Relaxed structures from a DFT study of Ir on Mo's site at the 1/2⟨111⟩ screw dislocation in Mo (Im-3m)

They can include metastable forms and reference structures, such as a clean host or a free molecule. Learned potentials proposed many of the starting structures, and made any amorphous part.

The defect in the dipole's cell (IrMo692), relaxed in PBEsol with the first 510 atoms held:
693
Lattice="26.8772 -24.396 1.3538 26.8772 24.396 -1.3538 0 0 8.1315" pbc="T T T"
Mo 27.551 21.079 -1.038
Mo 14.741 12.197 -0.55
Mo 18.612 9.994 -0.378
Mo 18.611 14.401 -0.379
Mo 33.944 14.419 -0.445
Mo 18.619 5.584 -0.28
Mo 22.465 7.778 -0.258
Mo 26.304 9.98 -0.275
Mo 22.466 12.197 -0.3
Mo 30.128 12.197 -0.337
Mo 26.304 14.414 -0.275
Mo 22.464 16.616 -0.258
Mo 30.125 16.645 -0.294
Mo 26.291 5.543 -0.197
Mo 26.291 18.851 -0.195
Mo 30.104 21.093 -0.162
Mo 18.591 1.157 -0.052
Mo 9.552 3.385 -0.087
Mo 22.445 3.35 -0.132
Mo 26.25 1.105 -0.048
Mo 26.25 23.29 -0.046
Mo 9.573 7.785 0.066
Mo 18.54 -3.298 0.217
Mo 14.756 -1.093 0.219
Mo 46.767 -3.369 0.291
Mo 13.46 5.582 0.335
Mo 13.452 9.99 0.295
Mo 36.489 14.414 0.348
Mo 4.481 -1.073 0.375
Mo 50.574 -1.123 0.409
Mo 14.707 -5.544 0.492
Mo 8.275 1.167 0.533
Mo 17.328 7.789 0.514
Mo 17.321 12.197 0.467
Mo 32.671 16.646 0.538
Mo 37.745 -9.991 0.606
Mo 4.43 3.369 0.609
Mo 21.183 9.991 0.593
Mo 28.854 9.975 0.601
Mo 25.027 12.197 0.622
Mo 21.183 14.403 0.593
Mo 28.854 14.42 0.602
Mo 10.887 -7.77 0.749
Mo 13.476 1.164 0.683
Mo 17.332 3.379 0.684
Mo 21.181 5.573 0.682
Mo 25.023 7.767 0.661
Mo 25.022 16.627 0.661
Mo 21.18 18.821 0.681
Mo 28.843 18.864 0.685
Mo 41.624 -7.786 0.834
Mo 10.882 -3.336 0.824
Mo 24.998 3.333 0.777
Mo 8.274 5.585 0.841
Mo 24.997 21.062 0.779
Mo 24.946 -1.106 0.948
Mo 21.143 1.14 0.86
Mo 7.066 -5.528 0.996
Mo 28.752 -3.35 1.032
Mo 17.288 -1.068 1.019
Mo 24.905 -18.852 1.096
Mo 45.495 -5.585 1.072
Mo 24.905 -5.544 1.097
Mo 21.092 -3.304 1.065
Mo 12.16 3.405 1.129
Mo 12.16 7.783 1.13
Mo 32.578 -18.811 1.182
Mo 21.071 -16.646 1.194
Mo 28.732 -16.617 1.158
Mo 24.893 -14.415 1.175
Mo 21.069 -12.198 1.237
Mo 28.731 -12.198 1.2
Mo 24.893 -9.98 1.175
Mo 21.071 -7.75 1.196
Mo 28.732 -7.779 1.159
Mo 49.321 -3.351 1.222
Mo 7.031 -1.067 1.238
Mo 32.585 -14.402 1.279
Mo 17.252 -9.977 1.346
Mo 32.585 -9.994 1.279
Mo 17.254 -5.528 1.26
Mo 16.033 9.992 1.327
Mo 16.033 14.403 1.326
Mo 35.217 16.638 1.335
Mo 36.455 -12.198 1.45
Mo 36.449 -7.785 1.418
Mo 13.438 -3.337 1.432
Mo 3.176 1.141 1.397
Mo 49.269 1.088 1.41
Mo 16.046 5.584 1.418
Mo 31.4 14.422 1.449
Mo 13.433 -7.771 1.506
Mo 19.9 7.787 1.502
Mo 23.747 9.985 1.53
Mo 19.897 12.197 1.456
Mo 27.58 12.197 1.513
Mo 23.747 14.409 1.53
Mo 19.899 16.607 1.502
Mo 31.394 18.871 1.538
Mo 40.328 -9.991 1.648
Mo 10.846 1.166 1.581
Mo 6.988 3.379 1.576
Mo 19.891 3.368 1.649
Mo 23.737 5.558 1.61
Mo 27.576 7.757 1.552
Mo 27.576 16.637 1.553
Mo 23.736 18.836 1.611
Mo 16.045 1.166 1.726
Mo 27.551 21.079 1.672
Mo 27.5 -23.273 1.845
Mo 9.613 -5.544 1.763
Mo 27.5 -1.123 1.845
Mo 23.697 1.122 1.766
Mo 23.645 -21.079 1.938
Mo 44.204 -7.79 1.866
Mo 23.645 -3.317 1.94
Mo 19.838 -1.074 1.882
Mo 10.861 5.582 1.923
Mo 27.46 -18.837 2
Mo 27.46 -5.559 2.001
Mo 5.78 -3.297 2.04
Mo 9.564 -1.092 2.039
Mo 23.621 -16.638 2.058
Mo 31.297 -16.608 2.109
Mo 27.449 -14.409 2.081
Mo 23.616 -12.198 2.098
Mo 27.449 -9.986 2.081
Mo 23.62 -7.758 2.059
Mo 31.297 -7.788 2.109
Mo 19.802 -5.525 2.075
Mo 15.989 -3.308 2.129
Mo 19.796 -14.423 2.162
Mo 31.3 -12.198 2.155
Mo 19.796 -9.974 2.163
Mo 1.927 -1.089 2.201
Mo 48.02 -1.142 2.214
Mo 14.747 7.785 2.193
Mo 14.741 12.197 2.161
Mo 35.164 -14.403 2.285
Mo 35.163 -9.993 2.284
Mo 15.98 -7.759 2.277
Mo 51.823 1.105 2.303
Mo 5.729 1.157 2.31
Mo 14.768 3.384 2.347
Mo 18.612 9.994 2.332
Mo 18.611 14.401 2.332
Mo 33.944 14.419 2.266
Mo 18.619 5.584 2.431
Mo 26.304 9.98 2.436
Mo 22.466 12.197 2.411
Mo 30.128 12.197 2.373
Mo 26.304 14.414 2.436
Mo 30.125 16.645 2.417
Mo 39.037 -12.198 2.483
Mo 12.16 -9.986 2.483
Mo 39.036 -7.784 2.481
Mo 12.16 -5.555 2.483
Mo 12.159 -1.109 2.486
Mo 26.291 5.543 2.514
Mo 22.465 7.778 2.452
Mo 22.464 16.616 2.452
Mo 26.291 18.851 2.515
Mo 30.104 21.093 2.549
Mo 9.552 3.385 2.624
Mo 22.445 3.35 2.579
Mo 26.25 1.105 2.663
Mo 18.591 1.157 2.659
Mo 26.25 23.29 2.665
Mo 26.199 -21.062 2.832
Mo 8.331 -3.307 2.838
Mo 26.198 -3.333 2.834
Mo 22.392 -1.089 2.766
Mo 9.573 7.785 2.777
Mo 22.353 -18.865 2.926
Mo 30.016 -18.822 2.929
Mo 26.174 -16.628 2.949
Mo 26.174 -7.768 2.95
Mo 30.016 -5.574 2.929
Mo 22.352 -5.531 2.928
Mo 18.54 -3.298 2.928
Mo 14.756 -1.093 2.93
Mo 22.342 -14.42 3.009
Mo 30.013 -14.404 3.018
Mo 26.17 -12.198 2.989
Mo 22.342 -9.975 3.01
Mo 30.013 -9.992 3.018
Mo 46.767 -3.369 3.001
Mo 13.46 5.582 3.046
Mo 13.452 9.99 3.005
Mo 33.869 -16.606 3.099
Mo 18.525 -12.198 3.116
Mo 33.875 -12.198 3.144
Mo 18.525 -7.75 3.074
Mo 33.869 -7.79 3.097
Mo 4.481 -1.073 3.086
Mo 50.574 -1.123 3.12
Mo 36.489 14.414 3.059
Mo 14.707 -5.544 3.203
Mo 8.275 1.167 3.243
Mo 17.328 7.789 3.224
Mo 17.321 12.197 3.178
Mo 32.671 16.646 3.249
Mo 37.745 -14.406 3.317
Mo 14.708 -9.982 3.263
Mo 37.745 -9.991 3.316
Mo 4.43 3.369 3.32
Mo 21.183 9.991 3.303
Mo 28.854 9.975 3.312
Mo 25.027 12.197 3.332
Mo 21.183 14.403 3.303
Mo 28.854 14.42 3.313
Mo 13.476 1.164 3.394
Mo 17.332 3.379 3.394
Mo 21.181 5.573 3.393
Mo 25.023 7.767 3.371
Mo 25.022 16.627 3.372
Mo 21.18 18.821 3.392
Mo 28.844 18.864 3.396
Mo 10.887 -7.77 3.459
Mo 41.624 -7.786 3.545
Mo 10.882 -3.336 3.535
Mo 24.998 3.333 3.488
Mo 24.997 21.062 3.489
Mo 21.143 1.14 3.571
Mo 8.274 5.585 3.552
Mo 28.753 -21.045 3.743
Mo 7.066 -5.528 3.707
Mo 28.752 -3.35 3.743
Mo 17.288 -1.068 3.73
Mo 24.946 -1.106 3.658
Mo 24.905 -18.852 3.806
Mo 45.495 -5.585 3.782
Mo 24.905 -5.544 3.808
Mo 21.092 -3.304 3.775
Mo 12.16 3.405 3.839
Mo 12.16 7.783 3.84
Mo 32.578 -18.811 3.893
Mo 21.071 -16.646 3.905
Mo 28.732 -16.617 3.869
Mo 24.893 -14.415 3.885
Mo 21.069 -12.198 3.948
Mo 28.731 -12.198 3.911
Mo 24.893 -9.98 3.886
Mo 21.071 -7.75 3.906
Mo 28.732 -7.779 3.869
Mo 49.321 -3.351 3.932
Mo 7.031 -1.067 3.949
Mo 32.585 -14.402 3.989
Mo 32.585 -9.994 3.989
Mo 17.254 -5.528 3.97
Mo 16.033 9.992 4.037
Mo 16.033 14.403 4.036
Mo 35.217 16.638 4.045
Mo 17.253 -9.977 4.056
Mo 36.449 -7.785 4.129
Mo 13.438 -3.337 4.143
Mo 3.176 1.141 4.108
Mo 49.269 1.088 4.12
Mo 16.046 5.584 4.129
Mo 36.455 -12.198 4.161
Mo 13.433 -7.771 4.217
Mo 19.9 7.787 4.213
Mo 23.747 9.985 4.24
Mo 19.897 12.197 4.166
Mo 27.58 12.197 4.223
Mo 23.747 14.409 4.24
Mo 31.4 14.422 4.159
Mo 19.899 16.607 4.212
Mo 31.394 18.871 4.248
Mo 10.846 1.166 4.292
Mo 6.988 3.379 4.286
Mo 23.737 5.558 4.321
Mo 27.576 7.757 4.262
Mo 27.576 16.637 4.264
Mo 23.736 18.836 4.321
Mo 40.328 -9.991 4.359
Mo 16.045 1.166 4.437
Mo 19.891 3.368 4.359
Mo 27.551 21.079 4.383
Mo 9.613 -5.544 4.473
Mo 23.697 1.122 4.476
Mo 27.5 -23.273 4.556
Mo 23.645 -21.079 4.649
Mo 44.204 -7.79 4.576
Mo 19.838 -1.074 4.593
Mo 27.5 -1.123 4.556
Mo 10.861 5.582 4.634
Mo 27.46 -18.837 4.71
Mo 27.46 -5.559 4.711
Mo 23.645 -3.317 4.651
Mo 9.564 -1.092 4.749
Mo 23.621 -16.638 4.768
Mo 31.297 -16.608 4.82
Mo 27.449 -14.409 4.792
Mo 23.616 -12.198 4.809
Mo 27.449 -9.986 4.792
Mo 23.62 -7.758 4.77
Mo 31.297 -7.788 4.819
Mo 19.802 -5.525 4.785
Mo 5.78 -3.298 4.751
Mo 15.989 -3.308 4.839
Mo 19.796 -14.423 4.873
Mo 31.3 -12.198 4.865
Mo 19.796 -9.974 4.874
Mo 1.927 -1.089 4.911
Mo 48.02 -1.142 4.924
Mo 14.747 7.785 4.903
Mo 14.741 12.197 4.871
Mo 35.164 -14.403 4.996
Mo 35.163 -9.993 4.995
Mo 15.98 -7.759 4.987
Mo 51.823 1.105 5.013
Mo 5.729 1.157 5.021
Mo 18.612 9.994 5.043
Mo 18.611 14.401 5.042
Mo 33.944 14.419 4.976
Mo 14.768 3.384 5.058
Mo 18.619 5.584 5.141
Mo 26.304 9.98 5.146
Mo 22.466 12.197 5.121
Mo 30.128 12.197 5.084
Mo 26.304 14.414 5.146
Mo 30.125 16.645 5.127
Mo 39.037 -12.198 5.193
Mo 12.16 -9.986 5.193
Mo 39.036 -7.784 5.192
Mo 12.16 -5.555 5.193
Mo 12.159 -1.109 5.196
Mo 26.291 5.543 5.224
Mo 22.465 7.778 5.163
Mo 22.464 16.616 5.163
Mo 26.291 18.851 5.226
Mo 9.552 3.385 5.334
Mo 22.445 3.35 5.289
Mo 30.104 21.093 5.259
Mo 26.25 1.105 5.373
Mo 18.591 1.157 5.369
Mo 26.25 23.29 5.375
Mo 26.199 -21.062 5.543
Mo 8.331 -3.307 5.549
Mo 26.198 -3.333 5.544
Mo 22.392 -1.089 5.476
Mo 9.573 7.785 5.487
Mo 22.353 -18.865 5.636
Mo 30.016 -18.822 5.64
Mo 30.016 -5.574 5.639
Mo 22.352 -5.531 5.639
Mo 18.54 -3.298 5.638
Mo 14.756 -1.093 5.64
Mo 26.174 -16.628 5.66
Mo 22.342 -14.42 5.719
Mo 30.013 -14.404 5.729
Mo 26.17 -12.198 5.7
Mo 22.342 -9.975 5.72
Mo 30.013 -9.992 5.729
Mo 26.174 -7.768 5.661
Mo 46.767 -3.369 5.712
Mo 13.452 9.99 5.716
Mo 33.869 -16.606 5.809
Mo 18.525 -12.198 5.827
Mo 18.525 -7.75 5.785
Mo 33.869 -7.79 5.808
Mo 4.481 -1.073 5.796
Mo 50.574 -1.123 5.83
Mo 13.46 5.582 5.756
Mo 36.489 14.414 5.769
Mo 33.875 -12.198 5.854
Mo 14.707 -5.544 5.913
Mo 17.328 7.789 5.935
Mo 17.321 12.197 5.888
Mo 37.745 -14.406 6.027
Mo 14.708 -9.982 5.973
Mo 37.745 -9.991 6.027
Mo 8.275 1.167 5.954
Mo 4.43 3.369 6.03
Mo 21.183 9.991 6.014
Mo 28.854 9.975 6.022
Mo 25.027 12.197 6.043
Mo 21.183 14.403 6.014
Mo 28.854 14.42 6.024
Mo 32.671 16.646 5.96
Mo 13.476 1.164 6.105
Mo 17.332 3.379 6.105
Mo 21.181 5.573 6.103
Mo 25.023 7.767 6.082
Mo 25.022 16.627 6.083
Mo 21.18 18.821 6.103
Mo 28.844 18.864 6.107
Mo 10.887 -7.77 6.17
Mo 10.882 -3.336 6.245
Mo 24.998 3.333 6.198
Mo 24.997 21.062 6.2
Mo 41.624 -7.786 6.255
Mo 21.143 1.14 6.281
Mo 8.274 5.585 6.262
Mo 7.066 -5.528 6.417
Mo 17.288 -1.068 6.44
Mo 24.946 -1.106 6.369
Mo 28.753 -21.045 6.454
Mo 24.905 -18.852 6.517
Mo 45.495 -5.585 6.493
Mo 24.905 -5.544 6.518
Mo 28.752 -3.35 6.453
Mo 21.092 -3.304 6.486
Mo 32.578 -18.811 6.603
Mo 21.071 -16.646 6.615
Mo 28.732 -16.617 6.579
Mo 24.893 -14.415 6.596
Mo 28.731 -12.198 6.621
Mo 24.893 -9.98 6.596
Mo 21.071 -7.75 6.617
Mo 28.732 -7.779 6.58
Mo 49.321 -3.351 6.643
Mo 12.16 3.405 6.55
Mo 12.16 7.783 6.551
Mo 32.585 -14.402 6.7
Mo 21.069 -12.198 6.658
Mo 32.585 -9.994 6.7
Mo 17.254 -5.528 6.681
Mo 7.031 -1.067 6.659
Mo 16.033 9.992 6.748
Mo 16.033 14.403 6.747
Mo 17.253 -9.977 6.767
Mo 36.449 -7.785 6.839
Mo 3.176 1.141 6.819
Mo 49.269 1.088 6.83
Mo 16.046 5.584 6.839
Mo 35.217 16.638 6.756
Mo 36.455 -12.198 6.871
Mo 13.433 -7.771 6.927
Mo 13.438 -3.337 6.854
Mo 19.9 7.787 6.924
Mo 19.897 12.197 6.877
Mo 27.58 12.197 6.934
Mo 31.4 14.422 6.87
Mo 19.899 16.607 6.923
Mo 10.846 1.166 7.003
Mo 6.988 3.379 6.997
Mo 23.737 5.558 7.032
Mo 27.576 7.757 6.973
Mo 23.747 9.985 6.951
Mo 23.747 14.409 6.951
Mo 27.576 16.637 6.974
Mo 23.736 18.836 7.032
Mo 31.394 18.871 6.959
Mo 40.328 -9.991 7.069
Mo 16.045 1.166 7.148
Mo 19.891 3.368 7.07
Mo 9.613 -5.544 7.184
Mo 23.697 1.122 7.187
Mo 27.5 -23.273 7.266
Mo 44.204 -7.79 7.287
Mo 19.838 -1.074 7.304
Mo 27.5 -1.123 7.266
Mo 10.861 5.582 7.345
Mo 23.645 -21.079 7.359
Mo 27.46 -18.837 7.421
Mo 27.46 -5.559 7.421
Mo 23.645 -3.317 7.361
Mo 23.621 -16.638 7.479
Mo 31.297 -16.608 7.53
Mo 27.449 -14.409 7.502
Mo 23.616 -12.198 7.519
Mo 27.449 -9.986 7.502
Mo 23.62 -7.758 7.48
Mo 31.297 -7.788 7.529
Mo 19.802 -5.525 7.496
Mo 5.78 -3.297 7.462
Mo 15.989 -3.308 7.55
Mo 9.564 -1.092 7.46
Mo 19.796 -14.423 7.583
Mo 31.3 -12.198 7.575
Mo 19.796 -9.974 7.584
Mo 1.927 -1.089 7.622
Mo 48.02 -1.142 7.634
Mo 14.747 7.785 7.614
Mo 35.164 -14.403 7.705
Mo 35.163 -9.993 7.705
Mo 15.98 -7.759 7.698
Mo 51.823 1.105 7.724
Mo 5.729 1.157 7.732
Mo 14.768 3.384 7.769
Mo 39.037 -12.198 7.903
Mo 12.16 -9.986 7.904
Mo 39.036 -7.784 7.902
Mo 12.16 -5.555 7.904
Mo 12.159 -1.109 7.907
Mo 22.392 -1.089 8.187
Mo 26.199 -21.062 8.253
Mo 22.353 -18.865 8.346
Mo 30.016 -5.574 8.349
Mo 22.352 -5.531 8.349
Mo 8.33 -3.307 8.26
Mo 26.198 -3.333 8.254
Mo 30.016 -18.822 8.35
Mo 26.174 -16.628 8.37
Mo 22.342 -14.42 8.429
Mo 30.013 -14.404 8.439
Mo 26.17 -12.198 8.41
Mo 22.342 -9.975 8.43
Mo 30.013 -9.992 8.439
Mo 26.174 -7.768 8.371
Mo 33.869 -16.606 8.519
Mo 18.525 -12.198 8.537
Mo 18.525 -7.75 8.495
Mo 33.869 -7.79 8.518
Mo 33.875 -12.198 8.564
Mo 37.745 -14.406 8.737
Mo 14.708 -9.982 8.684
Mo 28.753 -21.045 9.164
Mo 37.764 12.195 -0.629
Mo 33.946 9.977 -0.442
Mo 30.126 7.75 -0.283
Mo 44.139 5.514 -0.187
Mo 30.093 3.299 -0.123
Mo 33.886 1.057 0.041
Mo 30.047 -1.146 0.082
Mo 40.299 7.734 0.068
Mo 40.31 12.192 0.149
Mo 33.873 -3.372 0.317
Mo 42.917 -1.17 0.256
Mo 39.067 1.139 0.311
Mo 36.493 9.975 0.339
Mo 36.449 5.529 0.436
Mo 46.726 1.067 0.478
Mo 32.675 12.196 0.496
Mo 37.745 -5.574 0.608
Mo 37.753 -1.181 0.61
Mo 42.892 3.282 0.606
Mo 32.673 7.747 0.555
Mo 28.84 5.53 0.7
Mo 46.684 5.521 0.681
Mo 32.631 3.289 0.764
Mo 28.798 1.085 0.876
Mo 42.851 7.743 0.851
Mo 41.629 -3.373 0.953
Mo 39.017 5.498 0.985
Mo 32.6 -1.159 1.059
Mo 36.461 1.054 1.1
Mo 39.034 9.973 1.095
Mo 32.585 -5.58 1.212
Mo 45.472 -1.164 1.249
Mo 17.249 -14.428 1.318
Mo 41.626 1.055 1.295
Mo 35.208 7.767 1.35
Mo 35.218 12.196 1.301
Mo 36.45 -3.369 1.401
Mo 45.43 3.286 1.488
Mo 31.402 9.972 1.455
Mo 35.14 3.299 1.61
Mo 31.386 5.52 1.573
Mo 40.333 -5.577 1.697
Mo 27.546 3.316 1.686
Mo 41.588 5.515 1.696
Mo 31.343 1.066 1.804
Mo 40.353 -1.169 1.884
Mo 41.578 9.967 1.867
Mo 31.309 -3.368 2.008
Mo 44.204 -3.38 2.001
Mo 35.148 -1.172 2.112
Mo 37.709 3.317 2.128
Mo 37.757 7.747 2.064
Mo 37.764 12.196 2.081
Mo 35.16 -5.578 2.244
Mo 15.978 -12.204 2.296
Mo 44.182 1.05 2.251
Mo 33.949 9.973 2.27
Mo 47.975 3.301 2.39
Mo 33.931 5.523 2.402
Mo 30.126 7.75 2.428
Mo 39.045 -3.375 2.548
Mo 40.343 3.305 2.467
Mo 44.136 5.514 2.522
Mo 30.093 3.299 2.59
Mo 42.917 -5.584 2.76
Mo 30.046 -1.147 2.792
Mo 33.886 1.048 2.759
Mo 40.301 7.74 2.775
Mo 40.31 12.191 2.86
Mo 18.523 -16.652 3.035
Mo 33.873 -3.373 3.029
Mo 42.914 -1.17 2.964
Mo 39.09 1.078 3.022
Mo 36.483 5.538 3.131
Mo 36.494 9.978 3.054
Mo 46.724 1.067 3.188
Mo 32.674 12.196 3.207
Mo 37.745 -5.574 3.318
Mo 37.744 -1.195 3.315
Mo 42.891 3.277 3.304
Mo 32.673 7.749 3.268
Mo 28.841 5.531 3.411
Mo 46.684 5.521 3.39
Mo 32.644 3.285 3.477
Mo 28.797 1.084 3.586
Mo 42.855 7.745 3.56
Mo 41.631 -3.378 3.664
Mo 39.047 5.54 3.706
Mo 32.6 -1.159 3.773
Mo 36.446 1.046 3.796
Mo 39.035 9.976 3.803
Mo 32.586 -5.579 3.923
Mo 17.248 -14.427 4.028
Mo 45.472 -1.165 3.96
Mo 41.646 1.04 4.007
Mo 35.219 12.195 4.01
Mo 36.448 -3.375 4.112
Mo 35.226 7.742 4.061
Mo 45.432 3.286 4.197
Mo 31.403 9.972 4.165
Mo 35.194 3.301 4.312
Mo 31.391 5.52 4.283
Mo 40.333 -5.578 4.409
Mo 27.547 3.316 4.397
Mo 41.6 5.523 4.407
Mo 31.342 1.064 4.514
Mo 40.356 -1.173 4.601
Mo 41.58 9.968 4.579
Mo 31.308 -3.368 4.719
Mo 44.204 -3.38 4.711
Mo 35.157 -1.165 4.831
Mo 37.791 3.312 4.815
Mo 37.771 7.746 4.786
Mo 37.765 12.196 4.793
Mo 15.978 -12.205 5.006
Mo 35.16 -5.577 4.956
Mo 44.18 1.052 4.962
Mo 33.95 9.972 4.981
Mo 47.976 3.301 5.101
Mo 33.938 5.52 5.111
Mo 30.126 7.749 5.138
Mo 40.411 3.299 5.157
Mo 44.142 5.514 5.232
Mo 39.043 -3.368 5.258
Mo 30.095 3.298 5.298
Mo 42.917 -5.584 5.471
Mo 30.047 -1.147 5.504
Mo 33.896 1.056 5.469
Mo 40.316 7.763 5.49
Mo 40.311 12.193 5.571
Mo 18.524 -16.651 5.745
Mo 33.875 -3.368 5.74
Mo 42.916 -1.172 5.68
Mo 39.083 1.089 5.726
Mo 36.495 9.973 5.761
Mo 46.724 1.067 5.899
Mo 36.498 5.509 5.854
Mo 32.674 12.197 5.917
Mo 37.745 -5.574 6.029
Mo 37.737 -1.177 6.022
Mo 42.902 3.282 6.021
Mo 32.676 7.747 5.977
Mo 28.84 5.531 6.121
Mo 46.685 5.52 6.102
Mo 32.632 3.289 6.178
Mo 28.796 1.085 6.296
Mo 42.855 7.743 6.274
Mo 41.631 -3.376 6.376
Mo 39.066 5.51 6.397
Mo 32.598 -1.159 6.483
Mo 36.467 1.116 6.51
Mo 39.036 9.973 6.518
Mo 32.586 -5.58 6.633
Mo 17.249 -14.427 6.739
Mo 45.471 -1.163 6.671
Mo 41.644 1.053 6.728
Mo 35.219 12.195 6.721
Mo 36.451 -3.367 6.826
Mo 35.224 7.742 6.768
Mo 45.431 3.286 6.911
Mo 31.403 9.972 6.875
Mo 35.136 3.309 7.029
Mo 31.387 5.521 6.992
Mo 40.333 -5.576 7.119
Mo 27.546 3.315 7.107
Mo 41.601 5.519 7.118
Mo 31.344 1.065 7.224
Mo 40.346 -1.152 7.312
Mo 41.582 9.972 7.291
Mo 31.308 -3.369 7.429
Mo 44.204 -3.381 7.422
Mo 35.164 -1.149 7.533
Ir 37.732 3.349 7.547
Mo 37.762 7.741 7.492
Mo 15.978 -12.205 7.717
Mo 35.161 -5.576 7.665
Mo 44.178 1.051 7.674
Mo 47.976 3.301 7.812
Mo 33.925 5.523 7.822
Mo 40.375 3.302 7.858
Mo 39.044 -3.367 7.964
Mo 42.917 -5.584 8.181
Mo 18.524 -16.652 8.456
